Relaxed structures: amorphous Hf0.8Ba0.2O1.1N0.47 on GaN

The learned potential PET-MAD made the insulator by melting and quenching. DFT then relaxed each cell, the stacks only partly.

A periodic stack with two interfaces, and hydrogen caps where the channel is cut (Ba8Ga120H18Hf33N142O50), relaxed in r2SCAN:
371
Lattice="9.5674 5.5237 0 -9.5674 5.5237 0 0 0 47.0511" pbc="T T T"
Ga -1.612 8.281 0.015
Ga 0.008 11.033 0.012
Ga -4.773 2.757 0.071
Ga -1.564 2.756 0.092
Ga 0.012 5.509 0.128
Ga 3.223 5.521 0.074
N 0.026 1.819 0.648
N -7.963 4.6 0.614
N -4.79 4.608 0.635
N 4.804 4.57 0.624
N -6.349 7.346 0.633
N 0.019 7.383 0.623
N -1.571 10.117 0.639
N -3.17 1.833 0.654
N -1.587 4.598 0.678
N 1.626 4.59 0.667
N -3.177 7.357 0.65
N 3.204 7.356 0.66
Ga 0.007 1.837 2.602
Ga -7.969 4.603 2.576
Ga -4.787 4.611 2.587
Ga -1.601 4.606 2.616
Ga 1.603 4.597 2.613
Ga 4.79 4.591 2.577
Ga -6.369 7.363 2.577
Ga -3.192 7.366 2.588
Ga 0.004 7.378 2.586
Ga 3.186 7.366 2.606
Ga 6.379 7.359 2.602
Ga -1.592 10.126 2.591
N 0 0 3.237
N -4.784 2.762 3.237
N -1.595 2.762 3.237
N 1.595 2.762 3.237
N 4.784 2.762 3.237
N -6.378 5.524 3.237
N -3.189 5.524 3.237
N 0 5.524 3.237
N 3.189 5.524 3.237
N 6.378 5.524 3.237
N -1.595 8.286 3.237
N 1.595 8.286 3.237
Ga 0 0 5.194
Ga -4.784 2.762 5.194
Ga -1.595 2.762 5.194
Ga 1.595 2.762 5.194
Ga 4.784 2.762 5.194
Ga -6.378 5.524 5.194
Ga -3.189 5.524 5.194
Ga 0 5.524 5.194
Ga 3.189 5.524 5.194
Ga 6.378 5.524 5.194
Ga -1.595 8.286 5.194
Ga 1.595 8.286 5.194
N -3.189 1.841 5.835
N 0 1.841 5.835
N 3.189 1.841 5.835
N -7.973 4.603 5.835
N -4.784 4.603 5.835
N -1.595 4.603 5.835
N 1.595 4.603 5.835
N 4.784 4.603 5.835
N 7.973 4.603 5.835
N -3.189 7.365 5.835
N 0 7.365 5.835
N 3.189 7.365 5.835
Ga -3.189 1.841 7.792
Ga 0 1.841 7.792
Ga 3.189 1.841 7.792
Ga -7.973 4.603 7.792
Ga -4.784 4.603 7.792
Ga -1.595 4.603 7.792
Ga 1.595 4.603 7.792
Ga 4.784 4.603 7.792
Ga 7.973 4.603 7.792
Ga -3.189 7.365 7.792
Ga 0 7.365 7.792
Ga 3.189 7.365 7.792
N 0 0 8.432
N -4.784 2.762 8.432
N -1.595 2.762 8.432
N 1.595 2.762 8.432
N 4.784 2.762 8.432
N -6.378 5.524 8.432
N -3.189 5.524 8.432
N 0 5.524 8.432
N 3.189 5.524 8.432
N 6.378 5.524 8.432
N -1.595 8.286 8.432
N 1.595 8.286 8.432
Ga 0 0 10.389
Ga -4.784 2.762 10.389
Ga -1.595 2.762 10.389
Ga 1.595 2.762 10.389
Ga 4.784 2.762 10.389
Ga -6.378 5.524 10.389
Ga -3.189 5.524 10.389
Ga 0 5.524 10.389
Ga 3.189 5.524 10.389
Ga 6.378 5.524 10.389
Ga -1.595 8.286 10.389
Ga 1.595 8.286 10.389
N -3.189 1.841 11.029
N 0 1.841 11.029
N 3.189 1.841 11.029
N -7.973 4.603 11.029
N -4.784 4.603 11.029
N -1.595 4.603 11.029
N 1.595 4.603 11.029
N 4.784 4.603 11.029
N 7.973 4.603 11.029
N -3.189 7.365 11.029
N 0 7.365 11.029
N 3.189 7.365 11.029
H -3.189 1.841 12.049
H 0 1.841 12.049
H 3.189 1.841 12.049
H -7.973 4.603 12.049
H -1.595 4.603 12.049
H 4.784 4.603 12.049
H -3.189 7.365 12.049
H 0 7.365 12.049
H 3.189 7.365 12.049
H -3.189 1.841 16.009
H 0 1.841 16.009
H 3.189 1.841 16.009
H -7.973 4.603 16.009
H -1.595 4.603 16.009
H 4.784 4.603 16.009
H -3.189 7.365 16.009
H 0 7.365 16.009
H 3.189 7.365 16.009
N -3.189 1.841 17.029
N 0 1.841 17.029
N 3.189 1.841 17.029
N -7.973 4.603 17.029
N -4.784 4.603 17.029
N -1.595 4.603 17.029
N 1.595 4.603 17.029
N 4.784 4.603 17.029
N 7.973 4.603 17.029
N -3.189 7.365 17.029
N 0 7.365 17.029
N 3.189 7.365 17.029
Ga 0 0 17.669
Ga -4.784 2.762 17.669
Ga -1.595 2.762 17.669
Ga 1.595 2.762 17.669
Ga 4.784 2.762 17.669
Ga -6.378 5.524 17.669
Ga -3.189 5.524 17.669
Ga 0 5.524 17.669
Ga 3.189 5.524 17.669
Ga 6.378 5.524 17.669
Ga -1.595 8.286 17.669
Ga 1.595 8.286 17.669
N 0 0 19.626
N -4.784 2.762 19.626
N -1.595 2.762 19.626
N 1.595 2.762 19.626
N 4.784 2.762 19.626
N -6.378 5.524 19.626
N -3.189 5.524 19.626
N 0 5.524 19.626
N 3.189 5.524 19.626
N 6.378 5.524 19.626
N -1.595 8.286 19.626
N 1.595 8.286 19.626
Ga -3.189 1.841 20.266
Ga 0 1.841 20.266
Ga 3.189 1.841 20.266
Ga -7.973 4.603 20.266
Ga -4.784 4.603 20.266
Ga -1.595 4.603 20.266
Ga 1.595 4.603 20.266
Ga 4.784 4.603 20.266
Ga 7.973 4.603 20.266
Ga -3.189 7.365 20.266
Ga 0 7.365 20.266
Ga 3.189 7.365 20.266
N -3.189 1.841 22.223
N 0 1.841 22.223
N 3.189 1.841 22.223
N -7.973 4.603 22.223
N -4.784 4.603 22.223
N -1.595 4.603 22.223
N 1.595 4.603 22.223
N 4.784 4.603 22.223
N 7.973 4.603 22.223
N -3.189 7.365 22.223
N 0 7.365 22.223
N 3.189 7.365 22.223
Ga 0 0 22.863
Ga -4.784 2.762 22.863
Ga -1.595 2.762 22.863
Ga 1.595 2.762 22.863
Ga 4.784 2.762 22.863
Ga -6.378 5.524 22.863
Ga -3.189 5.524 22.863
Ga 0 5.524 22.863
Ga 3.189 5.524 22.863
Ga 6.378 5.524 22.863
Ga -1.595 8.286 22.863
Ga 1.595 8.286 22.863
N 0 0 24.82
N -4.784 2.762 24.82
N -1.595 2.762 24.82
N 1.595 2.762 24.82
N 4.784 2.762 24.82
N -6.378 5.524 24.82
N -3.189 5.524 24.82
N 0 5.524 24.82
N 3.189 5.524 24.82
N 6.378 5.524 24.82
N -1.595 8.286 24.82
N 1.595 8.286 24.82
Ga 0 1.885 25.433
Ga 7.937 4.595 25.41
Ga -3.191 7.387 25.435
Ga 1.63 10.103 25.443
Ga -3.193 1.849 25.505
Ga 3.184 1.844 25.48
Ga -4.802 4.59 25.459
Ga -1.574 4.588 25.483
Ga 1.594 4.615 25.503
Ga 4.768 4.606 25.486
Ga 0.009 7.365 25.492
Ga 3.189 7.36 25.505
N 3.153 1.849 27.396
N -3.21 1.871 27.422
N -0.004 1.873 27.393
N -7.948 4.605 27.433
N -4.814 4.628 27.431
N 1.545 4.634 27.449
N 4.73 4.602 27.408
N 7.941 4.634 27.356
N -3.172 7.396 27.384
N 0.006 7.387 27.419
N 3.168 7.381 27.435
Ga 0 0.013 27.549
N -1.604 4.572 27.482
Ga -3.199 5.546 27.732
Ga -1.561 8.311 28.046
Ga 1.584 2.789 28.108
Ga 4.739 2.758 28.088
Ga 3.146 5.541 28.093
Ga -6.38 5.589 28.131
Ga 6.324 5.557 28.087
Ga -1.621 2.691 28.232
Ga -4.799 2.771 28.167
Ga -0.035 5.562 28.155
Ga 1.588 8.28 28.169
O -1.578 8.658 29.819
O 1.591 2.831 29.901
N 6.186 5.452 29.926
O -0.25 5.809 29.948
N -4.781 8 29.909
O -1.42 2.425 29.992
O -6.378 5.531 29.974
O 3.023 5.6 29.991
N 4.633 8.314 30.017
O 1.558 8.389 29.991
Hf -3.238 9.039 30.788
Ba 9.152 5.642 30.888
Hf 4.778 6.498 30.884
Hf -6.289 3.864 31.175
Hf 2.604 3.834 31.263
Hf 0.989 6.655 31.313
Hf -5.206 6.716 31.461
Ba -1.692 4.234 31.666
O 4.537 4.541 31.942
N 1.299 4.887 32.304
O 2.679 7.698 32.274
O 2.96 2.184 32.448
O 7.347 4.398 32.361
N -4.929 4.899 32.402
O -7.918 4.801 32.453
N -3.439 7.427 32.483
O 5.654 6.932 32.734
N -0.159 7.498 32.861
Hf 5.694 5.125 33.472
Hf 1.286 8.705 33.587
Hf -1.954 8.261 33.697
Hf -3.829 5.877 34.15
O -2.55 4.433 34.433
Ba -7.544 6.505 34.532
Ba -4.838 2.822 34.758
N 7.045 4.474 34.853
O 4.353 4.638 34.932
Ba 1.839 5.416 34.981
O 0.193 9.774 35.031
N 2.228 7.937 35.19
O -5.33 5.414 35.328
N -2.988 7.4 35.334
O -0.575 1.617 35.694
Hf 5.635 3.589 36.143
Hf 8.314 5.382 36.213
Ba -1.423 3.65 36.664
Hf 1.133 8.813 36.689
O 4.146 2.607 37.248
O -3.814 2.584 37.263
N 6.446 5.042 37.469
O 0.555 7.061 37.453
O 1.252 4.245 37.723
O -7.049 4.263 37.692
N -0.128 10.226 37.734
Ba -4.85 5.35 37.9
O 3.356 5.82 38.056
Hf 5.288 6.488 38.251
Hf 2.953 3.361 38.589
Hf 1.418 5.95 38.763
Hf -8.229 5.253 39.119
N 2.063 1.746 39.335
Ba -1.932 9.841 39.826
O 4.363 4.041 40.003
O 6.154 6.673 40.066
O -6.37 5.013 40.204
O 0.659 9.195 40.18
O -0.171 0.684 40.31
O -3.842 4.02 40.269
O 0.017 6.466 40.326
O 2.724 6.817 40.385
O -0.889 3.382 40.528
O 1.677 4.29 40.455
Hf 0.85 2.193 40.887
Hf -2.719 2.708 41.188
Hf 3.355 5.061 41.279
Hf 1.343 7.879 41.355
Hf -5.214 4.606 41.622
Hf -0.51 5.11 41.772
N -2.246 4.352 42.583
N 2.769 9.005 42.572
O -4.311 2.884 42.738
O -4.835 6.36 42.743
O 4.372 5.975 42.815
O -1.371 6.803 42.843
N 1.526 1.006 42.853
O -1.552 1.056 42.919
O 0.422 3.578 42.86
N 1.326 6.258 42.893
O 3.186 3.685 42.971
O -3.14 9.225 42.972
O -0.01 9.142 43.074
Hf -3.167 6.995 43.84
Hf -7.936 4.593 43.876
Hf 7.896 4.79 43.853
Hf -6.387 7.288 43.929
Hf 3.598 7.559 43.853
Hf -0.004 1.927 44.023
Hf 4.961 4.48 44.167
Hf 1.665 4.632 44.197
Hf -3.015 3.68 44.269
Hf 0.063 7.34 44.258
N -4.728 8.1 45.046
O 9.518 5.546 45.116
O -6.589 5.601 45.138
N 1.767 8.315 45.08
N 1.621 2.748 45.156
N 6.462 5.352 45.162
N -3.129 5.491 45.157
O 3.293 5.538 45.196
O -1.611 8.212 45.166
O -4.727 2.753 45.263
O -1.484 2.783 45.268
O 0.233 5.576 45.326
Ga 1.631 2.741 47.043
Ga -6.372 5.521 47.015
Ga -3.181 5.527 47.02
Ga 6.402 5.518 47.01
Ga -4.755 8.237 46.96
Ga 1.646 8.285 46.976

A periodic stack with two interfaces, and hydrogen caps where the channel is cut (Ba8Ga120H18Hf33N142O50), relaxed in r2SCAN:
371
Lattice="9.5674 5.5237 0 -9.5674 5.5237 0 0 0 47.8282" pbc="T T T"
Ga 0.007 0.047 0.001
Ga 6.42 5.52 0.028
Ga -1.529 2.84 0.31
Ga 1.679 2.819 0.256
Ga -4.797 2.814 0.354
N -3.149 1.894 0.634
N -7.96 4.609 0.562
N -4.8 4.664 0.627
N -1.485 4.672 0.648
N -3.101 7.333 0.626
N 3.206 7.343 0.605
N -6.324 7.374 0.627
N 0.075 7.397 0.579
N 0.06 1.895 0.691
N 1.604 4.644 0.676
N 4.839 4.619 0.683
N 8.001 4.627 0.684
Ga 0.01 7.373 2.53
Ga 1.604 10.118 2.522
Ga -4.789 4.646 2.594
Ga -1.576 4.646 2.598
Ga 1.586 4.625 2.607
Ga 4.784 4.599 2.584
Ga 3.159 7.348 2.587
Ga -6.353 7.356 2.585
Ga -3.173 7.368 2.554
Ga -1.591 10.118 2.595
Ga 0.017 1.832 2.659
Ga 6.383 7.351 2.655
N 0 0 3.237
N -4.784 2.762 3.237
N -1.595 2.762 3.237
N 1.595 2.762 3.237
N 4.784 2.762 3.237
N -6.378 5.524 3.237
N -3.189 5.524 3.237
N 0 5.524 3.237
N 3.189 5.524 3.237
N 6.378 5.524 3.237
N -1.595 8.286 3.237
N 1.595 8.286 3.237
Ga 0 0 5.194
Ga -4.784 2.762 5.194
Ga -1.595 2.762 5.194
Ga 1.595 2.762 5.194
Ga 4.784 2.762 5.194
Ga -6.378 5.524 5.194
Ga -3.189 5.524 5.194
Ga 0 5.524 5.194
Ga 3.189 5.524 5.194
Ga 6.378 5.524 5.194
Ga -1.595 8.286 5.194
Ga 1.595 8.286 5.194
N -3.189 1.841 5.835
N 0 1.841 5.835
N 3.189 1.841 5.835
N -7.973 4.603 5.835
N -4.784 4.603 5.835
N -1.595 4.603 5.835
N 1.595 4.603 5.835
N 4.784 4.603 5.835
N 7.973 4.603 5.835
N -3.189 7.365 5.835
N 0 7.365 5.835
N 3.189 7.365 5.835
Ga -3.189 1.841 7.792
Ga 0 1.841 7.792
Ga 3.189 1.841 7.792
Ga -7.973 4.603 7.792
Ga -4.784 4.603 7.792
Ga -1.595 4.603 7.792
Ga 1.595 4.603 7.792
Ga 4.784 4.603 7.792
Ga 7.973 4.603 7.792
Ga -3.189 7.365 7.792
Ga 0 7.365 7.792
Ga 3.189 7.365 7.792
N 0 0 8.432
N -4.784 2.762 8.432
N -1.595 2.762 8.432
N 1.595 2.762 8.432
N 4.784 2.762 8.432
N -6.378 5.524 8.432
N -3.189 5.524 8.432
N 0 5.524 8.432
N 3.189 5.524 8.432
N 6.378 5.524 8.432
N -1.595 8.286 8.432
N 1.595 8.286 8.432
Ga 0 0 10.389
Ga -4.784 2.762 10.389
Ga -1.595 2.762 10.389
Ga 1.595 2.762 10.389
Ga 4.784 2.762 10.389
Ga -6.378 5.524 10.389
Ga -3.189 5.524 10.389
Ga 0 5.524 10.389
Ga 3.189 5.524 10.389
Ga 6.378 5.524 10.389
Ga -1.595 8.286 10.389
Ga 1.595 8.286 10.389
N -3.189 1.841 11.029
N 0 1.841 11.029
N 3.189 1.841 11.029
N -7.973 4.603 11.029
N -4.784 4.603 11.029
N -1.595 4.603 11.029
N 1.595 4.603 11.029
N 4.784 4.603 11.029
N 7.973 4.603 11.029
N -3.189 7.365 11.029
N 0 7.365 11.029
N 3.189 7.365 11.029
H -3.189 1.841 12.049
H 0 1.841 12.049
H 3.189 1.841 12.049
H -7.973 4.603 12.049
H -1.595 4.603 12.049
H 4.784 4.603 12.049
H -3.189 7.365 12.049
H 0 7.365 12.049
H 3.189 7.365 12.049
H -3.189 1.841 16.009
H 0 1.841 16.009
H 3.189 1.841 16.009
H -7.973 4.603 16.009
H -1.595 4.603 16.009
H 4.784 4.603 16.009
H -3.189 7.365 16.009
H 0 7.365 16.009
H 3.189 7.365 16.009
N -3.189 1.841 17.029
N 0 1.841 17.029
N 3.189 1.841 17.029
N -7.973 4.603 17.029
N -4.784 4.603 17.029
N -1.595 4.603 17.029
N 1.595 4.603 17.029
N 4.784 4.603 17.029
N 7.973 4.603 17.029
N -3.189 7.365 17.029
N 0 7.365 17.029
N 3.189 7.365 17.029
Ga 0 0 17.669
Ga -4.784 2.762 17.669
Ga -1.595 2.762 17.669
Ga 1.595 2.762 17.669
Ga 4.784 2.762 17.669
Ga -6.378 5.524 17.669
Ga -3.189 5.524 17.669
Ga 0 5.524 17.669
Ga 3.189 5.524 17.669
Ga 6.378 5.524 17.669
Ga -1.595 8.286 17.669
Ga 1.595 8.286 17.669
N 0 0 19.626
N -4.784 2.762 19.626
N -1.595 2.762 19.626
N 1.595 2.762 19.626
N 4.784 2.762 19.626
N -6.378 5.524 19.626
N -3.189 5.524 19.626
N 0 5.524 19.626
N 3.189 5.524 19.626
N 6.378 5.524 19.626
N -1.595 8.286 19.626
N 1.595 8.286 19.626
Ga -3.189 1.841 20.266
Ga 0 1.841 20.266
Ga 3.189 1.841 20.266
Ga -7.973 4.603 20.266
Ga -4.784 4.603 20.266
Ga -1.595 4.603 20.266
Ga 1.595 4.603 20.266
Ga 4.784 4.603 20.266
Ga 7.973 4.603 20.266
Ga -3.189 7.365 20.266
Ga 0 7.365 20.266
Ga 3.189 7.365 20.266
N -3.189 1.841 22.223
N 0 1.841 22.223
N 3.189 1.841 22.223
N -7.973 4.603 22.223
N -4.784 4.603 22.223
N -1.595 4.603 22.223
N 1.595 4.603 22.223
N 4.784 4.603 22.223
N 7.973 4.603 22.223
N -3.189 7.365 22.223
N 0 7.365 22.223
N 3.189 7.365 22.223
Ga 0 0 22.863
Ga -4.784 2.762 22.863
Ga -1.595 2.762 22.863
Ga 1.595 2.762 22.863
Ga 4.784 2.762 22.863
Ga -6.378 5.524 22.863
Ga -3.189 5.524 22.863
Ga 0 5.524 22.863
Ga 3.189 5.524 22.863
Ga 6.378 5.524 22.863
Ga -1.595 8.286 22.863
Ga 1.595 8.286 22.863
N 0 0 24.82
N -4.784 2.762 24.82
N -1.595 2.762 24.82
N 1.595 2.762 24.82
N 4.784 2.762 24.82
N -6.378 5.524 24.82
N -3.189 5.524 24.82
N 0 5.524 24.82
N 3.189 5.524 24.82
N 6.378 5.524 24.82
N -1.595 8.286 24.82
N 1.595 8.286 24.82
Ga 0.01 1.849 25.412
Ga 1.566 4.585 25.444
Ga 4.779 4.587 25.417
Ga -3.188 1.87 25.457
Ga -4.797 4.609 25.482
Ga -1.615 4.582 25.511
Ga -6.384 7.35 25.487
Ga -3.194 7.358 25.475
Ga -0.006 7.351 25.466
Ga 3.184 7.396 25.458
Ga -1.569 10.116 25.47
Ga 1.561 10.125 25.545
N 0.073 1.91 27.264
N -4.877 4.572 27.399
N 1.559 4.589 27.408
N 4.737 4.6 27.446
N -6.376 7.309 27.423
N -0.078 7.276 27.381
N -3.235 7.364 27.405
N 3.149 7.392 27.437
N 6.343 7.363 27.429
N -1.689 4.495 27.458
N -1.613 10.106 27.483
N 1.413 10.092 27.532
Ga 3.112 5.549 27.772
Ga 6.366 5.525 27.802
Ga -1.622 8.214 28.037
Ga 1.623 2.726 28.113
Ga -0.087 5.43 28.066
Ga -6.499 5.46 28.099
Ga -3.271 5.486 28.103
Ga -4.829 8.235 28.093
Ga 4.753 8.296 28.112
Ga -0.143 0.243 28.209
Ga -1.526 2.601 28.165
Ga 1.477 8.198 28.176
N -0.964 1.434 29.693
O 1.25 7.38 29.794
O 4.767 3.022 29.929
O -0.33 4.984 29.86
O -6.741 5.152 29.9
N -3.664 5.67 29.903
O -1.643 7.913 29.893
O -4.792 2.806 29.95
N 1.777 2.756 29.955
Hf -5.04 4.634 30.826
Hf 0 3.257 30.994
Hf -3.301 7.427 30.997
Hf -0.21 6.82 31.062
Hf 3.221 2.803 31.359
Ba -8.809 5.459 31.658
Ba 5.611 6.567 31.802
O -5.42 6.544 32.044
O 0.199 8.446 32.139
O 3.418 4.649 32.197
N -1.544 2.74 32.337
O 0.135 5.117 32.339
N -2.052 6.546 32.326
O 1.468 2.829 32.504
O -4.135 4.097 32.607
O -3.543 8.771 32.551
Hf -2.176 4.636 33.109
O -7.095 4.215 33.211
Hf 1.85 4.784 33.395
Hf 0.999 8.388 33.934
Hf -5.461 5.143 33.993
O 2.051 6.733 34.03
Hf -2.739 7.739 34.058
Hf -1.532 1.782 34.202
O 9.11 5.616 34.175
O 6.207 6.757 34.271
O -3.435 5.866 34.504
O -0.889 7.831 34.701
O -1.335 3.901 34.827
N 2.057 4.007 35.249
O -5.261 3.758 35.442
N -6.409 6.253 35.448
O -4.093 8.462 35.699
O 1.055 9.338 35.709
Ba 4.209 6.634 35.934
Hf 3.352 2.579 36.138
O -0.759 1.755 36.188
Hf 0.27 3.516 36.28
Hf -0.23 10.828 36.356
Hf -6.805 4.482 36.666
Ba -3.28 5.099 37.09
O -1.713 9.809 37.071
Ba 0.052 7.331 37.632
O 2.675 8.119 37.596
Hf -3.481 8.915 37.642
N 1.515 2.736 37.695
O -0.6 4.587 37.685
N -8.351 5.394 37.867
N 4.115 2.445 38.07
O -5.669 4.92 38.284
N 5.008 5.161 38.34
N -2.504 7.346 38.561
Hf -6.976 6.648 38.894
Hf 3.323 4.122 39.161
Hf 0.419 3.589 39.323
Hf 2.712 8.872 39.469
N 1.59 5.272 39.592
O 0.929 8.142 40.137
Hf 5.33 6.077 40.169
O -1.079 2.616 40.263
N 2.095 2.595 40.306
N 3.795 7.55 40.414
O -6.874 5.183 40.545
Hf -2.597 6.718 40.462
O -3.634 4.917 40.843
O 6.876 5.052 40.851
O -0.922 5.519 40.938
N 4.188 4.607 41.004
O -4.438 7.41 41.082
Hf 0.97 6.255 41.227
Ba -0.184 10.364 41.178
Hf -2.307 3.522 41.517
O -1.943 8.054 41.801
Hf -5.38 5.671 41.923
O 5.943 7.602 41.95
Hf 5.918 3.67 42.045
Hf 2.723 3.397 42.177
Hf 3.823 7.698 42.456
N 1.515 4.878 42.866
O -6.746 6.859 42.949
O 1.802 7.481 42.913
N -5.809 4.026 43.202
O -1.805 3.839 43.319
N 4.341 3.417 43.461
O -4.124 6.191 43.534
O 6.764 4.65 43.669
O 0.322 10.107 43.791
O 4.119 6.455 44.013
Ba -1.674 6.286 44.254
Hf -7.376 4.274 44.515
Hf 1.981 6.03 44.574
Hf -5.422 7.106 44.633
Ba -3.405 2.783 44.787
Hf 4.908 4.628 44.984
Hf -1.29 10.243 44.999
N -6.562 5.673 45.761
O 0.369 5.775 45.85
O 2.025 8.24 45.799
N 3.129 5.048 45.968
O 6.468 5.667 46.025
N -4.449 8.305 45.961
O -1.268 8.57 45.991
O -0.35 0.501 46.124
O -2.948 4.887 46.072
Ga -6.404 5.568 47.608
Ga 1.643 8.297 47.642
Ga -3.138 5.508 47.726
Ga 3.235 5.453 47.739
Ga 0.101 5.588 47.654
Ga -4.682 8.296 47.764
Ga -1.541 8.313 47.79
